Relaxed structures: P63/mmc Zr(10-11) on P-31m BaSb2O6(10-11)

6 cells of Zr(10-11) on 3 of BaSb2O6(10-11), with [01-1-1] along [2-1-1-3]; the film is strained by +3.8% and −0.4% in the plane and −1.6% along its normal. The learned potential PET-MAD placed the film on the substrate, for up to three pairs of terminations. DFT then relaxed up to 6 Å on each side of the interface, with the rest of the substrate held and the rest of the film rigid, and the same atoms of each slab alone.

The interface (Ba18O108Sb36Zr60), relaxed in r2SCAN+rVV10:
222
Lattice="2.6567 7.3711 0 -13.2835 7.3711 0 0 0 46.08" pbc="T T F"
O 0.386 1.651 7.033
O -7.584 9.022 7.033
O -2.271 9.022 7.033
O -3.724 4.401 7.07
O -11.694 11.772 7.07
O -6.381 11.772 7.07
Sb -5.27 3.341 7.745
Sb 0.043 3.341 7.745
Sb -7.927 10.712 7.745
O -6.306 5.062 7.778
O -0.992 5.062 7.778
O -8.963 12.433 7.778
Ba -10.748 7.717 8.066
Ba -5.435 7.717 8.066
Ba -0.122 7.717 8.066
O -1.682 2.744 8.58
O -9.652 10.115 8.58
O -4.339 10.115 8.58
Sb -7.975 4.484 8.731
Sb -2.661 4.484 8.731
Sb -10.631 11.855 8.731
O -8.579 6.346 9.185
O -3.265 6.346 9.185
O 2.048 6.346 9.185
O -4.256 3.458 9.417
O 1.058 3.458 9.417
O -6.913 10.829 9.417
O -7.32 4.647 10.619
O -2.006 4.647 10.619
O -11.632 7.466 10.581
O -6.319 7.466 10.581
O -1.005 7.466 10.581
O -9.976 12.018 10.619
Sb -7.971 6.458 11.102
Sb -2.658 6.458 11.102
Sb -10.628 13.829 11.102
O -1.015 0.771 11.437
O -8.985 8.143 11.437
O -3.672 8.143 11.437
Ba -5.356 3.263 11.782
Ba -0.042 3.263 11.782
Ba -8.012 10.634 11.782
O -9.606 5.729 12.003
O -4.292 5.729 12.003
O 1.021 5.729 12.003
Sb -10.627 7.416 12.319
Sb -5.313 7.416 12.319
Sb 0 7.416 12.319
O -3.271 1.878 12.817
O -6.949 6.394 12.835
O -1.636 6.394 12.835
O -11.242 9.249 12.817
O -5.928 9.249 12.817
O -9.606 13.765 12.835
O -1.021 2.982 14.199
O -10.012 7.498 14.216
O -4.699 7.498 14.216
O 0.615 7.498 14.216
O -8.991 10.353 14.199
O -3.678 10.353 14.199
Sb -2.657 1.96 14.715
Sb -10.627 9.331 14.715
Sb -5.313 9.331 14.715
O -3.678 3.647 15.03
O -11.648 11.018 15.03
O -6.334 11.018 15.03
Ba -7.97 6.124 15.314
Ba -2.657 6.124 15.314
Ba -10.627 13.495 15.314
O -12.262 8.602 15.598
O -6.949 8.602 15.598
O -1.636 8.602 15.598
Sb 0 2.917 15.913
Sb -7.97 10.289 15.913
Sb -2.657 10.289 15.913
O -1.636 1.896 16.43
O -5.928 4.75 16.412
O -0.615 4.75 16.412
O -9.606 9.267 16.43
O -4.292 9.267 16.43
O -8.585 12.122 16.412
O -4.699 3 17.811
O 0.615 3 17.811
O -8.991 5.854 17.794
O -3.678 5.854 17.794
O 1.636 5.855 17.794
O -7.355 10.371 17.811
Sb -5.313 4.833 18.31
Sb 0 4.833 18.31
Sb -7.97 12.204 18.31
O -11.648 6.519 18.625
O -6.334 6.519 18.625
O -1.021 6.519 18.625
Ba -2.657 1.626 18.909
Ba -10.627 8.997 18.909
Ba -5.313 8.997 18.909
O -6.949 4.104 19.193
O -1.636 4.104 19.193
O -9.606 11.475 19.193
Sb -7.97 5.79 19.508
Sb -2.657 5.79 19.508
Sb -10.627 13.161 19.508
O -4.292 4.768 20.024
O 1.021 4.768 20.024
O -8.585 7.623 20.007
O -3.271 7.623 20.007
O 2.042 7.623 20.007
O -6.949 12.139 20.024
O -7.355 5.872 21.406
O -2.042 5.872 21.406
O -11.648 8.727 21.388
O -6.334 8.727 21.388
O -1.021 8.727 21.388
O -10.012 13.243 21.406
Sb 0 0.334 21.905
Sb -7.97 7.705 21.905
Sb -2.657 7.705 21.905
O -1.004 2.041 22.203
O -8.957 9.399 22.248
O -3.687 9.383 22.296
Ba -0.082 4.554 22.572
Ba -7.943 11.866 22.584
Ba -5.393 4.529 22.657
O -4.247 6.957 22.831
O 1.038 7.019 22.837
O -9.58 7.026 22.886
Sb -10.631 8.732 23.096
Sb 0.007 8.723 23.084
Sb -5.307 8.611 23.155
O -3.359 3.134 23.538
O -11.168 10.61 23.515
O -6.887 7.465 23.554
O -1.589 7.642 23.584
O -12.257 7.683 23.607
O -6.1 10.286 23.771
O -1.231 4.522 24.943
O -2.054 1.524 24.979
O -10.184 8.8 25.047
O -4.828 8.556 25.137
O -6.469 3.879 25.195
O -8.887 11.31 25.165
Sb -2.674 3.412 25.414
Sb -10.721 10.73 25.501
O -3.935 4.981 25.589
Ba -8.109 7.319 25.73
Sb -5.525 10.357 25.731
O -6.309 12.138 25.657
Ba -2.486 7.122 25.861
Ba 0.097 0.59 26.009
O -4.278 2.567 26.431
Sb -8.13 12.73 26.449
O -10.303 12.885 26.719
Sb -5.379 4.281 26.823
O -7.034 9.575 26.857
O -1.981 3.126 27.322
O -4.538 10.294 27.586
Sb 0.348 6.268 28.013
O -5.236 7.067 28.229
O 0.414 1.913 28.293
O -9.957 10.391 28.256
O -2.261 8.217 28.352
Zr -3.493 2.33 28.572
Zr -7.917 10.232 28.623
Zr -10.373 12.425 28.69
Zr -0.579 3.667 28.768
Zr -4.155 8.6 28.95
O -12.053 6.925 29.197
Zr -7.081 7.304 29.168
Zr -10.077 5.944 29.255
Zr -11.071 9.001 29.345
Zr -7.486 4.239 29.353
Zr -4.641 5.396 29.581
Zr -0.806 0.704 29.701
Zr -1.721 6.775 29.904
Zr 0.725 5.497 31.302
Zr -6.114 9.261 31.323
Zr -2.3 4.149 31.422
Zr -9.013 8.085 31.449
Zr -2.947 10.343 31.425
Zr -9.474 14.084 31.456
Zr 0.305 2.434 31.947
Zr -6.635 6.062 31.932
Zr -3.683 7.244 31.936
Zr -0.327 8.555 31.902
Zr -9.971 11.029 31.867
Zr -6.967 12.205 31.977
Zr -4.404 4.907 33.852
Zr -1.305 6.136 33.852
Zr 1.795 7.364 33.852
Zr -11.046 8.593 33.852
Zr -7.947 9.821 33.852
Zr -4.847 11.05 33.852
Zr -1.924 3.002 34.308
Zr 1.176 4.23 34.308
Zr -8.565 6.687 34.308
Zr -5.466 7.916 34.308
Zr -2.366 9.144 34.308
Zr -9.008 12.83 34.308
Zr 0.229 1.839 36.249
Zr -6.413 5.525 36.249
Zr -3.313 6.753 36.249
Zr -0.214 7.982 36.249
Zr -9.955 10.439 36.249
Zr -6.856 11.667 36.249
Zr -3.834 3.711 36.783
Zr -0.735 4.939 36.783
Zr -10.476 7.396 36.783
Zr -7.377 8.625 36.783
Zr -4.277 9.853 36.783
Zr -10.919 13.539 36.783
Zr -1.682 2.331 38.566
Zr -8.324 6.017 38.566
Zr -5.224 7.245 38.566
Zr -2.125 8.474 38.566
Zr -11.866 10.931 38.566
Zr -8.766 12.159 38.566
Zr -5.805 4.248 39.016
Zr -2.705 5.477 39.016
Zr 0.394 6.705 39.016
Zr -12.447 7.934 39.016
Zr -9.347 9.162 39.016
Zr -6.247 10.391 39.016

The strained slab of P63/mmc Zr(10-11) alone (Zr60), relaxed in r2SCAN+rVV10:
60
Lattice="2.6567 7.3711 0 -13.2835 7.3711 0 0 0 23.04" pbc="T T F"
Zr -3.564 2.353 6.569
Zr -0.466 3.582 6.567
Zr -10.207 6.04 6.567
Zr -7.106 7.267 6.569
Zr -4.008 8.497 6.566
Zr -10.648 12.181 6.568
Zr -0.977 0.584 7.026
Zr -7.622 4.269 7.029
Zr -4.52 5.501 7.029
Zr -1.422 6.727 7.029
Zr -11.164 9.185 7.03
Zr -8.062 10.413 7.027
Zr -2.459 4.145 8.821
Zr 0.641 5.373 8.82
Zr -9.1 7.83 8.82
Zr -6.002 9.058 8.82
Zr -2.901 10.287 8.82
Zr -9.545 13.973 8.82
Zr 0.146 2.324 9.356
Zr -6.495 6.009 9.357
Zr -3.395 7.238 9.356
Zr -0.296 8.465 9.356
Zr -10.037 10.923 9.357
Zr -6.938 12.151 9.356
Zr -4.379 4.876 11.291
Zr -1.279 6.104 11.291
Zr 1.82 7.333 11.291
Zr -11.021 8.561 11.291
Zr -7.921 9.79 11.291
Zr -4.822 11.018 11.291
Zr -1.898 2.97 11.746
Zr 1.201 4.199 11.746
Zr -8.54 6.656 11.746
Zr -5.441 7.884 11.746
Zr -2.341 9.113 11.746
Zr -8.983 12.799 11.746
Zr 0.254 1.808 13.688
Zr -6.388 5.493 13.688
Zr -3.288 6.722 13.688
Zr -0.188 7.95 13.688
Zr -9.93 10.407 13.688
Zr -6.83 11.636 13.688
Zr -3.809 3.679 14.222
Zr -0.709 4.908 14.222
Zr -10.451 7.365 14.222
Zr -7.351 8.593 14.222
Zr -4.252 9.822 14.222
Zr -10.893 13.507 14.222
Zr -1.656 2.3 16.004
Zr -8.298 5.985 16.004
Zr -5.199 7.214 16.004
Zr -2.099 8.442 16.004
Zr -11.84 10.899 16.004
Zr -8.741 12.128 16.004
Zr -5.779 4.217 16.454
Zr -2.68 5.445 16.454
Zr 0.42 6.674 16.454
Zr -12.421 7.902 16.454
Zr -9.322 9.131 16.454
Zr -6.222 10.36 16.454
